Relaxed structures: amorphous In64Si30Mg6 oxide

A learned potential made each cell by melting and quenching, and DFT then relaxed it at 0 K.

A cell of the glass, with its volume free (In24Mg2O60Si11), relaxed in r2SCAN+rVV10:
97
Lattice="10.7577 0 0 0 10.7577 0 0 0 10.7577" pbc="T T T"
O 6.408 1.013 0.134
O 3.919 3.404 0.31
In 7.666 8.044 0.444
In 10.602 10.375 0.364
O 1.484 4.226 0.534
O 9.896 8.391 0.557
O 5.13 8.894 0.58
In 2.642 1.592 0.714
O 9.558 3.837 0.68
Si 0.255 7.241 0.681
O 9.048 0.812 0.82
O 1.784 7.561 1.231
Si 7.538 0.847 1.305
In 7.643 4.156 1.289
Si 0.112 4.417 1.332
O 10.541 6.067 1.74
O 5.807 5.052 1.759
O 1.54 10.745 1.788
O 7.198 10.18 2.065
O 7.224 2.189 2.243
In 4.137 4.044 2.349
O 7.672 7.515 2.383
In 5.348 9.285 2.607
O 2.943 2.309 2.747
O 10.29 9.617 2.822
O 0.246 4.004 2.924
O 4.49 7.398 2.881
In 2.498 7.21 3.16
Si 0.969 10.162 3.21
O 8.076 4.58 3.362
In 6.307 6.288 3.367
O 2.887 5.197 3.614
In 8.473 9.216 3.701
O 4.104 10.522 3.661
In 9.832 5.602 3.912
In 1.204 2.524 3.975
O 1.798 8.958 4.022
In 8.04 2.603 4.198
In 4.558 1.6 4.339
O 5.061 3.531 4.306
O 1.054 0.499 4.444
O 8.361 0.516 4.423
O 6.49 8.683 4.354
O 9.233 7.43 4.746
O 1.207 6.422 4.968
O 10.067 2.569 5.068
Si 2.356 5.245 5.189
O 6.263 5.903 5.36
In 2.888 10.056 5.507
O 1.732 3.796 5.555
Si 5.961 9.053 5.834
In 9.808 0.701 5.943
O 9.357 5.002 5.869
O 4.383 8.589 5.941
O 5.962 10.692 5.915
O 3.392 1.211 6.002
Mg 0.107 7.827 5.981
O 6.774 2.472 6.059
O 3.517 5.679 6.24
O 9.965 9.5 6.241
In 5.441 4.316 6.429
In 7.987 6.501 6.367
In 10.673 3.767 6.808
Si 6.705 1.049 6.88
O 7.008 8.388 6.887
O 1.722 8.611 7.205
O 8.137 0.534 7.367
In 3.599 7.357 7.511
O 9.731 7.231 7.724
O 10.447 1.921 7.752
Mg 3.602 1.64 7.897
O 0.931 5.308 7.872
O 6.904 5.38 7.878
O 1.782 0.319 8.007
In 8.697 9.307 7.966
O 5.678 1.115 8.14
O 4.47 3.554 8.134
O 2.003 2.792 8.477
Si 1.261 9.579 8.493
Si 10.439 6.038 8.607
Si 0.95 1.598 8.715
O 4.287 8.873 8.717
O 9.315 4.85 8.755
O 10.464 9.91 8.914
Si 7.728 5.037 9.231
O 3.378 6.348 9.345
In 2.68 4.454 9.492
O 7.46 9.278 9.621
In 5.539 10.23 9.672
In 5.439 2.586 9.819
O 3.867 0.958 9.914
O 7.172 3.686 9.957
O 0.331 6.543 9.989
O 1.78 9.186 9.964
O 0.835 1.352 10.311
O 7.757 6.12 10.431
In 3.423 8.057 10.536

A cell of the glass, with its volume free (In24Mg2O62Si12), relaxed in r2SCAN+rVV10:
100
Lattice="10.8895 0 0 0 10.8895 0 0 0 10.8895" pbc="T T T"
O 4.543 2.995 0.276
O 5.303 8.936 0.335
O 10.609 3.154 0.463
In 1.456 9.337 0.487
O 2.304 5.018 0.94
O 7.529 7.49 0.856
In 9.717 1.283 0.981
O 10.193 5.966 1.091
Mg 1.536 3.174 1.196
In 4.42 4.883 1.164
In 9.088 4.302 1.349
O 3.075 10.705 1.277
In 6.263 2 1.487
O 10.542 8.809 1.508
O 0.694 0.561 1.69
O 2.745 8.098 1.704
O 8.284 2.549 2.132
In 4.483 9.394 2.269
O 8.774 10.852 2.34
O 6.169 10.824 2.405
Si 2.292 0.532 2.586
O 2.452 2.172 2.642
In 10.459 7.146 2.761
O 6.576 5.317 2.967
O 5.509 3.018 3.116
O 3.871 5.05 3.102
O 5.676 7.834 3.078
O 10.514 3.75 3.238
In 2.716 6.672 3.164
In 10.484 10.259 3.278
O 8.522 7.011 3.424
Si 7.479 10.739 3.355
Si 6.904 6.848 3.484
O 3.801 0.212 3.661
O 1.575 10.377 3.684
O 0.861 5.987 3.913
Si 6.207 4.152 4.111
In 3.488 3.221 4.177
In 9.01 2.623 4.31
O 7.472 1.106 4.412
O 10.643 8.499 4.417
O 7.787 9.524 4.375
Si 0.435 4.474 4.496
O 3.301 8.063 4.6
O 10.354 1.091 4.946
O 7.505 3.799 4.967
O 1.763 3.806 5.05
O 6.796 6.856 5.145
Si 4.036 0.334 5.283
O 5.065 4.43 5.282
In 8.786 7.915 5.436
In 1.625 9.04 5.405
In 5.178 8.051 5.549
O 10.155 4.474 5.636
O 5.273 10.193 5.643
O 4.278 1.89 5.659
O 2.781 10.703 6.189
In 7.144 0.068 6.262
Si 10.473 0.694 6.545
O 0.125 10.043 6.622
O 10.055 7.276 6.935
O 7.522 8.787 6.888
In 5.468 3.362 7.029
O 8.964 0.709 7.139
O 4.535 7.275 7.339
O 1.937 8.139 7.335
O 6.487 1.703 7.443
O 0.627 1.549 7.51
In 10.017 5.314 7.51
In 2.315 0.228 8.188
Si 3.312 7.954 8.196
O 6.544 4.785 8.33
In 0.038 8.716 8.288
O 8.851 3.479 8.524
Si 7.52 8.867 8.504
O 4.074 3.867 8.654
O 0.639 4.644 8.711
O 3.726 9.448 8.748
O 6.822 10.323 8.653
Mg 4.909 5.821 8.829
In 7.875 1.441 8.95
O 3.934 1.238 9.129
O 8.981 8.879 9.206
In 0.063 2.697 9.261
Si 7.857 4.597 9.284
O 8.813 5.93 9.262
O 3.158 6.795 9.326
O 6.561 7.782 9.262
O 1.068 10.188 9.516
Si 3.66 2.739 9.771
O 9.658 1.073 9.87
In 5.161 10.57 9.889
O 0.477 7.618 10.057
O 2.086 2.68 10.175
In 1.492 5.827 10.156
O 6.578 1.074 10.625
O 7.543 4.103 10.802
O 5.345 6.209 10.821
In 9.357 7.488 10.778
Si 6.192 7.603 10.873

A cell of the glass, with its volume free (In24Mg3O61Si11), relaxed in r2SCAN+rVV10:
99
Lattice="11.0301 0 0 0 11.0301 0 0 0 11.0301" pbc="T T T"
O 4.673 0.34 0.141
Si 1.645 3.414 0.245
In 0.626 6.498 0.378
In 6.654 8.564 0.717
In 4.575 2.43 0.882
O 2.455 2.203 0.968
O 8.68 8.44 0.962
O 9.809 5.84 1.246
O 1.265 4.558 1.334
O 4.732 8.445 1.311
O 0.154 10.876 1.545
O 2.223 7.089 1.632
In 9.116 10.625 1.559
O 6.961 10.767 1.571
O 2.579 10.482 1.728
In 4.616 10.368 2.197
O 4.024 3.684 2.558
In 3.334 5.539 2.55
O 5.054 1.376 2.702
In 8.981 7.377 2.711
Si 1.301 10.689 2.729
In 10.877 4.797 2.896
O 8.882 1.284 2.965
O 7.222 6.261 3.028
O 8.976 9.396 3.41
In 6.943 0.947 3.512
O 1.319 1.144 3.475
O 10.676 6.713 3.623
O 5.609 9.216 3.662
O 1.105 9.449 3.777
In 3.317 1.987 3.868
O 3.77 7.115 3.88
O 1.79 5.159 4.005
In 1.581 7.436 3.973
Mg 10.482 1.493 4.081
O 10.5 3.46 4.437
O 3.613 11.001 4.385
Si 6.915 5.93 4.569
Si 4.89 8.114 4.567
O 6.203 4.483 4.887
Si 8.954 9.937 4.939
O 6.048 7.151 5.249
O 7.526 10.71 5.159
O 5.986 1.861 5.315
O 10.179 10.973 5.26
O 8.352 5.986 5.37
O 2.805 2.745 5.776
O 4.011 8.795 5.773
Si 3.4 10.318 5.834
In 9.267 4.234 5.913
In 1.598 4.393 5.902
O 9.251 8.696 5.948
Si 6.267 3.299 6.031
O 1.107 7.346 6.018
In 0.329 9.367 6.151
O 1.961 10.483 6.489
O 7.736 3.236 6.73
In 6.485 0.125 6.849
Mg 7.964 7.379 6.792
O 4.355 0.06 6.936
O 10.881 4.643 7.111
O 5.239 3.453 7.31
In 3.707 2.02 7.549
O 6.873 9.043 7.506
O 6.833 6.003 7.732
O 2.375 5.154 7.772
In 0.672 6.613 7.914
O 0.407 8.676 8.201
O 9.902 1.927 8.321
O 8.849 10.594 8.265
O 5.964 0.885 8.642
In 5.688 7.339 8.731
O 8.776 7.876 8.74
Si 7.974 9.281 8.718
In 6.426 4.306 9.02
Si 9.645 0.643 9.224
O 2.92 1.21 9.197
In 10.184 3.75 9.175
Si 3.047 5.339 9.246
Mg 4.286 10.73 9.206
O 4.625 5.508 9.298
O 4.441 8.762 9.337
O 10.771 5.765 9.601
O 8.369 4.497 9.696
Si 0.571 9.307 9.666
O 0.002 10.868 9.653
O 2.289 6.677 9.837
O 7.162 9.71 10.04
O 2.114 9.697 10.079
O 2.71 4.1 10.251
In 8.732 6.475 10.396
O 0.398 2.741 10.547
In 6.728 0.803 10.586
O 8.865 0.835 10.647
O 6.077 2.915 10.64
O 6.694 6.829 10.576
O 11.027 8.363 10.805
In 1.773 0.57 10.902
In 3.269 8.22 10.989

A cell of the glass, with its volume free (In24Mg2O60Si11), relaxed in r2SCAN+rVV10:
97
Lattice="11.0316 0 0 0 11.0316 0 0 0 11.0316" pbc="T T T"
In 1.48 0.811 0.124
O 5.929 3.271 0.121
O 8.866 4.077 0.088
O 2.894 8.232 0.113
O 0.671 5.276 0.244
In 5.032 1.445 0.528
O 7.055 0.487 0.585
O 0.814 2.654 0.665
O 10.646 7.864 1.039
O 4.177 10.45 1.034
In 7.249 3.926 1.471
In 10.552 3.918 1.537
O 7.916 6.203 1.748
O 5.474 7.443 1.715
In 1.394 8.697 1.661
O 1.245 10.732 1.828
Si 7.141 0.269 2.181
Si 6.466 6.422 2.477
O 5.985 1.416 2.629
O 8.761 3.175 2.588
O 6.701 9.818 2.601
O 5.845 4.919 2.697
In 9.676 7.035 2.673
Mg 4.744 9.235 2.687
O 8.626 0.569 2.779
O 3.08 8.148 2.819
O 10.494 5.205 3.154
O 10.908 2.059 3.328
O 2.493 5.537 3.346
Si 9.287 1.903 3.444
O 3.152 2.912 3.643
In 1.432 0.724 3.719
O 0.804 7.658 3.659
Si 2.35 7.1 3.807
O 6.709 6.87 4.024
O 3.366 0.261 4.244
O 9.164 8.312 4.17
In 4.855 1.866 4.381
Si 2.783 4.296 4.393
In 7.194 8.883 4.432
O 5.15 9.096 4.665
O 0.184 10.559 4.892
O 8.838 1.967 4.991
In 5.868 5.286 5.135
O 6.235 3.258 5.213
In 10.674 4.798 5.167
O 2.88 7.181 5.311
In 10.894 8.557 5.414
O 1.539 4.118 5.462
O 3.924 4.721 5.472
O 7.875 10.408 5.635
In 3.948 10.111 5.949
In 9.758 0.458 6.089
O 5.486 0.665 6.1
O 8.886 4.513 6.11
O 10.51 6.657 6.165
In 7.692 2.951 6.63
Si 6.84 0 6.726
O 6.647 6.374 6.747
O 1.555 8.638 6.832
O 11.004 1.902 6.862
Si 2.713 7.466 6.917
O 2.767 0.224 7.249
Mg 2.751 4.366 7.209
In 8.722 6.279 7.196
O 4.033 8.345 7.341
O 10.181 9.859 7.347
O 7.8 1.081 7.49
O 2.461 6.183 7.803
O 6.364 9.865 7.751
O 4.336 3.394 7.978
In 5.938 7.813 8.11
O 8.367 8.036 8.239
In 1.257 10.131 8.234
Si 0.266 2.253 8.388
O 1.599 3.215 8.544
In 3.692 1.516 8.553
O 7.57 3.901 8.653
Si 9.472 9.147 8.674
O 10.013 2.978 9.051
O 9.552 5.597 9.076
O 0.534 0.851 9.237
O 10.905 8.542 9.27
In 5.51 4.306 9.392
O 5.352 0.864 9.539
Si 8.966 4.113 9.503
O 5.93 6.356 9.587
O 8.81 10.155 9.712
In 6.842 10.55 9.777
O 2.633 10.416 9.892
O 5.139 8.997 10.051
In 10.824 6.773 10.281
O 3.77 5.018 10.546
In 2.095 3.91 10.575
O 3.179 2.013 10.652
Si 3.768 9.593 10.732
In 4.499 6.839 11.027

A cell of the glass, with its volume free (In24Mg2O60Si11), relaxed in r2SCAN+rVV10:
97
Lattice="10.6218 0 0 0 10.6218 0 0 0 10.6218" pbc="T T T"
O 3.172 2.952 0.016
O 6.884 5.486 0.136
O 1.009 8.929 0.28
O 5.887 2.698 0.525
O 9.179 1.37 0.584
In 5.736 9.695 0.696
O 9.291 4.21 1.015
In 0.923 6.966 0.957
Si 4.334 2.624 1.129
O 9.333 6.963 1.198
Si 8.711 8.46 1.191
In 0.062 0.108 1.285
O 7.098 8.219 1.381
O 3.815 9.207 1.397
O 0.922 2.82 1.454
In 7.845 2.563 1.621
O 6.735 0.454 1.894
O 4.079 1.272 1.937
O 4.637 6.416 1.895
Si 10.575 4.043 2.009
In 6.692 6.074 2.078
O 1.004 5.286 2.152
O 4.135 3.78 2.297
O 9.509 9.348 2.29
O 2.317 7.588 2.906
Si 3.596 8.629 2.902
O 6.909 3.886 2.991
In 3.032 5.44 3.027
O 0.875 0.514 3.183
Mg 2.761 1.042 3.282
Si 7.222 0.378 3.434
O 8.422 1.47 3.45
O 9.957 3.708 3.492
O 4.984 8.309 3.707
O 7.334 6.377 4.004
O 3.074 9.833 3.971
In 5.125 3.13 4.062
O 7.465 9.58 4.052
O 10.3 7.439 4.179
In 0.947 9.129 4.252
O 6.021 1.026 4.48
In 10.227 1.773 4.478
O 3.175 2.385 4.657
In 8.08 4.41 4.681
O 1.81 4.644 4.742
O 4.412 5.215 4.743
In 8.471 8.008 4.934
In 5.548 6.852 5.151
In 5.199 9.819 5.266
O 10.367 10.484 5.446
Si 2.193 3.286 5.645
In 0.473 6.098 5.554
O 6.214 3.548 5.819
O 1.734 7.797 5.833
O 8.879 2.867 5.881
O 0.853 2.44 6.018
O 8.731 5.961 6.131
O 6.698 8.388 6.056
O 4.235 8.263 6.503
In 7.169 1.872 6.645
O 9.695 8.462 6.839
Si 9.634 10.087 6.833
O 8.121 0.049 6.927
In 4.617 4.639 7.027
O 2.926 3.55 7.056
O 6.266 6 7.055
Si 2.789 7.791 7.078
O 0.412 5.01 7.259
O 5.286 10.521 7.254
Si 7.848 6.061 7.529
O 3.075 6.262 7.554
In 10.019 3.286 7.691
In 6.202 8.519 8.068
O 5.715 2.199 8.243
O 2.093 8.655 8.295
O 10.324 10.493 8.273
O 8.293 4.815 8.489
O 7.937 7.355 8.511
O 8.332 2.333 8.566
Si 5.329 0.688 8.668
In 1.753 5.21 8.846
In 10.479 8.366 8.918
O 4.854 4.725 9.073
In 8.627 0.486 9.441
O 0.877 3.293 9.392
O 6.595 10.495 9.445
In 6.632 3.75 9.459
O 0.043 6.431 9.604
O 4.163 0.445 9.723
O 4.956 8.272 9.72
In 2.764 9.641 10.07
Mg 8.861 5.742 10.297
O 8.984 9.182 10.335
In 4.64 6.284 10.405
O 1.496 0.852 10.526
O 2.575 6.123 10.526
Si 1.614 2.47 10.599

A cell of the glass, with its volume free (In24Mg2O62Si12), relaxed in r2SCAN+rVV10:
100
Lattice="10.8371 0 0 0 10.8371 0 0 0 10.8371" pbc="T T T"
Mg 5.004 1.816 0.157
O 0.359 6.597 0.218
O 9.263 8.337 0.25
Si 4.336 9.51 0.349
O 1.167 3.789 0.412
Si 6.931 4.157 0.396
In 8.549 1.272 0.496
O 8.301 5.044 0.546
In 1.282 10.561 0.51
In 7.398 9.022 0.601
In 4.756 6.313 0.792
Si 10.382 7.679 1.167
O 2.986 9.629 1.2
O 5.61 9.754 1.257
O 9.581 2.841 1.61
O 6.487 7.271 1.806
O 1.834 1.134 1.956
O 6.609 3.99 2.027
O 0.527 8.828 1.954
O 8.384 10.692 2.099
O 4.808 1.959 2.207
O 4.215 4.575 2.291
In 1.149 2.994 2.378
O 9.685 6.829 2.373
O 3.779 7.195 2.44
In 7.807 5.878 2.621
Si 5.243 3.401 2.834
Mg 2.565 8.628 2.816
O 1.04 4.999 2.859
Si 9.238 2.989 3.234
In 2.862 5.599 3.502
Si 8.115 0.35 3.628
In 3.143 0.898 3.589
O 8.007 1.997 3.622
O 9.025 4.526 3.671
O 4.046 9.808 3.663
In 5.401 7.555 3.792
O 10.624 2.484 3.916
O 2.716 2.958 4.09
In 10.574 6.006 4.113
In 0.049 9.416 4.08
O 6.704 10.599 4.128
O 1.543 7.464 4.245
O 5.566 3.421 4.414
O 6.781 6.178 4.391
O 9.379 0.023 4.622
O 1.392 0.025 4.686
O 9.428 8.087 4.688
Si 5.253 10.171 4.742
O 4.018 6.263 5.144
O 4.629 0.706 5.366
O 5.494 8.77 5.492
In 10.771 1.365 5.726
Si 2.559 3.413 5.659
O 1.69 4.824 5.677
In 5.727 5.114 5.852
O 10.013 6.203 6.155
In 2.262 6.98 6.235
In 5.834 2.077 6.305
Si 9.808 7.841 6.26
O 0.384 8.701 6.405
O 1.739 2.266 6.47
O 3.933 3.535 6.542
O 9.996 3.108 6.638
O 6.828 3.736 6.961
O 7.639 1.033 7.143
In 0.186 4.729 7.398
O 8.757 8.253 7.435
O 6.164 6.348 7.496
O 3.13 0.121 7.741
O 3.118 8.128 7.748
O 10.589 0.399 7.829
In 1.457 9.784 7.812
In 8.397 2.873 7.898
O 1.093 6.5 7.939
O 5.637 9.928 7.906
In 5.129 7.926 8.217
In 7.786 10.059 8.22
O 5.022 1.672 8.344
In 2.915 2.298 8.267
Si 4.568 0.126 8.479
In 7.915 6.539 8.627
O 1.767 4.036 8.783
O 9.275 5.001 8.79
Si 10.748 1.17 9.291
O 9.739 2.466 9.499
O 6.954 8.14 9.453
O 1.493 1.297 9.577
In 1.956 7.23 9.655
O 1.326 9.167 9.759
O 4.335 10.811 10.122
O 7.548 10.756 10.133
O 3.599 3.01 10.318
Si 2.449 4.132 10.28
O 4.269 8.084 10.338
O 5.908 5.094 10.439
O 3.013 5.646 10.536
O 10.27 0.285 10.596
O 6.945 2.622 10.7
In 10.186 4.619 10.725
